Relaxed surfaces of K3Na8FeN2H12S6O36 (R-3)

Miller indices refer to the conventional cell with roughly a = 10.9 Å, c = 25.0 Å. A slab's termination, or an adsorbate's site, needn't be the most stable one. Unless it was free, the lattice is the bulk crystal's, which may come from another functional.

A (0001) slab (2 Fe, 24 H, 6 K, 4 N, 16 Na, 72 O and 12 S atoms, net moment 10 μB), relaxed in r2SCAN+rVV10+U:
136
Lattice="10.7445 0 0 -5.3723 9.305 0 0 0 33.3957" pbc="T T F"
H 0.889 2.385 7.557
H -3.752 7.343 7.557
H 2.862 8.883 7.557
O 0.81 2.036 8.447
O -4.013 7.586 8.447
O 3.204 8.988 8.447
H 7.933 0.262 8.927
H 1.632 2.304 8.927
H 6.551 6.739 8.927
Na 0 0 9.375
O 7.086 0.772 10.34
O 2.498 2.782 10.34
O -1.077 5.562 10.278
O 1.094 5.591 10.278
O 6.533 5.751 10.34
N 0 6.203 10.285
O -0.017 7.457 10.278
Na 0.071 3.362 10.444
Na -2.496 7.563 10.444
Na 2.425 7.685 10.444
O 3.279 0.48 10.516
O 8.69 2.6 10.516
O 4.148 6.226 10.516
S 8.118 1.428 11.172
S 2.55 1.561 11.172
S 5.449 6.316 11.172
O 9.221 0.367 11.296
O 1.079 1.136 11.296
O 5.817 7.802 11.296
K 5.344 0.056 12.52
O 7.581 1.75 12.497
O 3.098 1.865 12.497
K 2.748 4.649 12.52
K 8.024 4.601 12.52
O 5.438 5.69 12.497
Fe 0 0 12.55
O 0.086 3.661 12.682
O -2.245 7.401 12.682
O 2.159 7.549 12.682
O -0.409 1.525 13.782
O 4.256 8.189 13.782
O -3.847 8.897 13.782
S -0.088 3.001 13.98
S 2.817 7.728 13.98
S -2.729 7.88 13.98
O -1.256 3.552 14.684
O 2.924 6.441 14.684
O -1.668 8.617 14.684
Na 2.934 1.587 14.814
Na 7.903 1.747 14.814
O 1.139 3.087 14.782
Na 5.28 5.97 14.814
O -3.269 6.775 14.782
O 2.129 8.748 14.782
O 5.406 1.848 14.882
N 5.372 3.102 14.878
O 4.269 3.699 14.882
O 6.441 3.758 14.882
Na 0 0 15.703
H -1.573 4.649 16.031
H 2.132 5.618 16.031
H -0.559 8.343 16.031
H 1.408 4.273 16.066
H -2.375 5.949 16.066
H 0.967 8.388 16.066
O 1.676 5.013 16.646
O -1.869 5.347 16.646
O 0.193 8.25 16.646
O 1.869 0.856 16.749
O 9.069 1.191 16.749
O 5.179 7.258 16.749
H 2.375 0.254 17.33
H 9.336 1.93 17.33
H 4.405 7.121 17.33
H 8.612 0.585 17.365
H 1.573 1.554 17.365
H 5.931 7.166 17.365
Na 0 6.203 17.693
O 4.303 2.445 18.514
O 6.475 2.504 18.514
N 5.372 3.102 18.518
O 5.338 4.356 18.514
Na 5.465 0.233 18.581
O -1.139 3.117 18.614
Na 2.842 4.456 18.581
Na 7.81 4.616 18.581
O 3.243 6.76 18.614
O -2.104 8.733 18.614
O 1.256 2.651 18.712
O -3.704 6.892 18.712
O 2.448 9.067 18.712
S 0.088 3.202 19.416
S -2.643 7.628 19.416
S 2.555 7.78 19.416
O 0.409 4.679 19.614
O -1.525 6.612 19.614
O 1.116 7.32 19.614
O -0.086 2.542 20.714
O 3.213 7.96 20.714
O -3.128 8.108 20.714
Fe 0 6.203 20.845
O 5.306 0.514 20.899
K 2.721 1.603 20.876
K 7.996 1.555 20.876
O 7.647 4.339 20.899
O 3.164 4.453 20.899
K 5.4 6.148 20.876
O -1.079 5.067 22.099
O 1.524 5.837 22.099
O -0.444 7.706 22.099
S -2.55 4.642 22.224
S 2.627 4.776 22.224
S -0.077 9.192 22.224
O 2.055 3.604 22.879
O -3.279 5.724 22.879
O 1.224 9.283 22.879
Na -0.071 2.842 22.951
Na 2.947 7.823 22.951
Na -2.876 7.946 22.951
N 0 0 23.111
O 4.211 0.453 23.055
O 1.077 0.642 23.118
O 9.65 0.612 23.118
O 8.247 3.421 23.055
O 3.658 5.432 23.055
O 5.389 8.051 23.118
Na 0 6.203 24.021
H -1.632 3.9 24.468
H 2.811 5.941 24.468
H -1.179 8.769 24.468
O -0.81 4.167 24.949
O 2.168 6.52 24.949
O -1.359 7.923 24.949
H -0.889 3.819 25.838
H 2.51 6.625 25.838
H -1.62 8.166 25.838

A (10-11) slab (2 Fe, 24 H, 6 K, 4 N, 16 Na, 72 O and 12 S atoms, net moment 10 μB), relaxed in r2SCAN+rVV10+U with the first 74 atoms held:
136
Lattice="10.3178 0 0 -4.7233 9.1731 0 0 0 32.9782" pbc="T T F"
O 2.345 0.33 12.1
O 4.266 1.726 12.062
K 3.233 4.321 12.135
Fe -4.288 8.908 12.135
O 2.2 6.916 12.207
O 4.12 8.312 12.169
O 0.297 3.7 12.369
H 0.483 6.669 12.441
H -0.31 5.369 12.505
O -0.425 6.336 12.579
O -3.551 7.139 12.711
S 3.343 1.054 12.992
S 6.269 5.76 13.119
Na 8.239 1.268 13.242
O 4.024 0.043 13.815
O 2.651 2.036 13.832
O 4.969 5.869 13.786
O 0.091 0.386 13.995
O 7.289 5.248 14.048
H 1.063 9.158 14.07
O 6.699 0.021 14.417
H 8.203 3.788 14.356
Na 3.176 7.206 14.405
Na -1.54 7.113 14.464
Na 0.642 2.932 14.57
O 8.642 2.993 14.716
O 1.899 5.089 14.688
H 6.579 0.454 15.285
S -4.445 9.095 15.432
O -3.256 8.245 15.538
H 8.257 2.923 15.611
O 4.662 8.359 15.826
N 2.299 4.89 15.86
O 0.453 1.159 16.21
O 3.05 5.727 16.417
K 3.233 1.175 16.489
O 1.939 3.861 16.479
K 6.03 5.761 16.489
O -0.197 7.662 16.499
O -1.308 5.795 16.561
O 6.013 1.191 16.768
N -0.557 6.632 17.118
O 7.398 3.164 17.153
O 4.998 3.277 17.44
H 3.803 8.6 17.368
S 6.188 2.427 17.546
H -0.114 1.895 17.693
O -0.157 6.433 18.291
O 3.418 8.53 18.263
Na 1.1 8.591 18.408
Na 3.282 4.41 18.515
O -0.233 2.328 18.561
Na -1.434 4.317 18.573
H 3.857 7.735 18.623
H 0.679 2.365 18.908
O 4.771 6.275 18.93
O 6.374 1.963 18.984
O 3.814 0.314 19.146
O 2.441 2.306 19.164
O 7.091 5.654 19.192
Na 8.544 1.082 19.736
S 5.791 5.763 19.86
S 3.122 1.295 19.986
O 5.293 4.383 20.267
O 2.167 5.186 20.399
H 1.259 4.853 20.537
H 2.052 6.154 20.473
O 1.445 7.823 20.609
Fe 6.03 2.615 20.844
O 7.94 3.211 20.809
O -0.458 4.606 20.771
K -1.491 7.202 20.844
O 2.2 0.624 20.916
O 4.12 2.019 20.878
O 4.887 4.538 7.756
K 0.986 2.609 7.868
O 3.575 2.81 7.925
O 6.204 7.472 8.051
N 4.386 3.632 8.428
O 1.997 0.226 8.571
H -2.16 5.866 8.562
O 9.918 0.448 8.652
S -3.993 8.69 8.83
H -0.228 8.348 8.873
O -2.184 5.673 9.504
O 4.688 3.505 9.654
H -1.635 4.884 9.679
Na 5.742 5.767 9.662
O -0.157 8.557 9.81
Na 8.244 1.348 9.934
Na 3.396 1.439 9.938
H 0.8 8.497 10.039
O -0.733 3.412 10.149
O -3.963 8.234 10.302
O 1.558 2.771 10.526
O 3.812 6.58 10.462
O 2.44 8.591 10.461
Na -1.787 7.385 11.033
S 0.234 2.893 11.142
S 3.128 7.571 11.273
O -0.297 1.522 11.53
O 6.93 2.299 11.618
H 6.8 3.266 11.69
H 6.025 1.957 11.75
O 6.173 4.943 11.901
O 5.886 6.596 21.066
H 0.467 0.411 21.238
H 5.245 8.299 21.282
O 9.869 0.093 21.368
O 6.734 0.842 21.459
S -1.398 3.962 21.697
S 1.51 8.617 21.848
Na 3.527 4.137 21.936
O -2.098 4.965 22.502
O 0.198 8.701 22.467
O -0.728 2.981 22.583
O 5.696 3.361 22.652
O 2.539 8.113 22.771
H 1.004 2.957 22.963
Na 3.226 0.852 23.138
Na 8.486 0.933 23.051
O 1.96 2.892 23.168
Na 6.207 5.883 23.211
H 3.282 6.658 23.277
O -2.932 8.023 23.354
O 3.84 5.871 23.463
S 5.774 2.933 24.132
H 2.076 3.088 24.103
O 7.01 2.153 24.313
O 4.56 2.199 24.441
H 3.804 5.695 24.407
N -2.532 7.844 24.547
O 5.871 4.201 24.876
K -1.822 4.302 25.116
O -2.753 6.731 25.089
O -1.952 8.754 25.147

A (11-20) slab (2 Fe, 24 H, 6 K, 4 N, 16 Na, 72 O and 12 S atoms, net moment 10 μB), relaxed in r2SCAN+rVV10+U with the first 50 atoms held:
136
Lattice="10.3178 0 0 -0.8711 14.8708 0 0 0 28.3209" pbc="T T F"
H 7.71 4.586 12.048
H 1.791 10.251 12.425
O 3.696 5.836 12.541
O 5.791 8.982 12.58
O 3.943 13.253 12.6
O 1.329 1.572 12.699
O 7.877 13.637 12.655
H -0.679 13.534 12.897
O 5.896 1.096 12.977
H 9.93 1.635 13.033
O 8.624 5.589 13.152
O 0.233 13.302 13.157
O 9.022 1.824 13.341
O 0.933 9.152 13.533
O 5.297 3.351 13.607
H 0.114 12.442 13.607
O 0.625 5.94 13.728
O 8.851 8.892 13.7
H 9.137 2.652 13.847
Na 7.134 7.344 13.908
O 4.305 11.329 13.944
Na 2.418 7.386 14.009
S 4.13 12.788 14.037
S 5.398 1.975 14.115
K 2.362 3.718 14.16
S 9.643 5.46 14.206
K 7.085 11.153 14.16
Na 2.305 0.05 14.312
S -0.278 9.519 14.284
Na 7.907 0.091 14.413
O -0.453 10.977 14.377
H 5.905 4.784 14.474
O 4.098 1.496 14.593
O 5.319 13.414 14.621
O 9.744 4.084 14.714
H 3.739 9.864 14.714
O 2.919 13.154 14.787
O 6.019 5.612 14.98
O 6.418 1.846 15.169
O 3.619 9.005 15.164
H 5.111 5.801 15.288
O 9.145 6.34 15.343
H 4.532 8.772 15.424
O 3.395 5.864 15.622
O 6.293 8.67 15.666
O -0.091 9.053 15.721
O 8.379 13.325 15.741
O 1.028 1.6 15.78
H 2.061 12.056 15.896
H 7.332 2.849 16.273
O 2.83 13.079 7.787
O 4.39 1.683 8.249
O 6.816 1.6 8.348
O 5.189 13.015 8.413
Na 2.743 0.196 8.576
Na 6.886 14.453 8.723
H 0.654 12.574 8.786
S 3.812 12.822 8.836
S 5.588 2.157 8.924
H 9.107 2.027 9.019
O 5.651 3.611 9.03
O 3.592 11.531 9.49
O 0.445 13.24 9.451
O 9.273 1.344 9.677
H -0.497 13.148 9.692
H 10.23 1.369 9.891
O 3.485 13.899 9.925
O 1.623 1.296 10.294
O 8.126 13.155 10.277
O 5.539 1.667 10.403
O 3.493 5.934 10.384
O 5.896 8.991 10.413
H 7.303 4.523 10.534
H 2.109 10.316 10.899
O 6.2 14.325 11.059
Na 4.846 4.047 11.219
Fe 5.157 0.023 11.382
Na 7.719 1.785 11.394
O 7.249 4.053 11.374
Na 4.596 10.804 11.423
Na 1.772 13.049 11.381
S 7.197 13.219 11.409
N 3.181 6.352 11.494
K -0.388 7.471 11.517
N 6.282 8.538 11.487
S 2.279 1.609 11.569
O 2.964 2.892 11.555
O 2.352 7.298 11.641
O 7.159 7.631 11.551
O 6.5 11.96 11.634
O 2.196 10.797 11.73
O 3.26 0.485 11.881
K 4.215 14.82 16.556
O 2.318 0.135 16.742
O 1.574 6.951 16.735
Na 9.646 11.44 16.656
O 1.673 11.619 16.685
N 1.553 1.126 16.82
O 1.8 4.522 16.849
Na 7.406 5.566 16.767
S 2.537 5.79 16.808
Fe -0.431 7.424 16.848
Na 2.037 9.34 16.776
O 7.646 10.323 16.809
N 7.91 13.732 16.834
Na -0.198 3.406 16.85
S 6.958 9.031 16.921
O 7.063 14.655 16.853
O 7.777 3.306 17.018
O 7.947 7.934 17.252
H 1.697 12.283 17.381
H 7.768 2.692 17.758
O 1.305 1.647 17.931
O 8.302 13.208 17.903
O 9.436 5.819 18.012
O 3.304 5.939 18.079
O 6.042 9.077 18.094
H 5.019 5.893 18.4
O 0.263 8.573 18.358
H 4.346 9.14 18.449
O 5.971 5.895 18.647
O 3.395 9.107 18.691
O -0.198 10.887 18.918
O 9.774 3.758 19.196
H 6.141 5.112 19.181
H 3.207 9.811 19.32
K 7.5 11.242 19.345
K 2.103 3.642 19.367
S 9.644 5.209 19.4
Na 1.971 7.431 19.434
Na 7.497 7.474 19.488
S -0.087 9.536 19.493
O 0.583 5.745 19.959
O 8.929 9.134 20.064
O 8.477 5.555 20.21
O 1.014 9.417 20.446
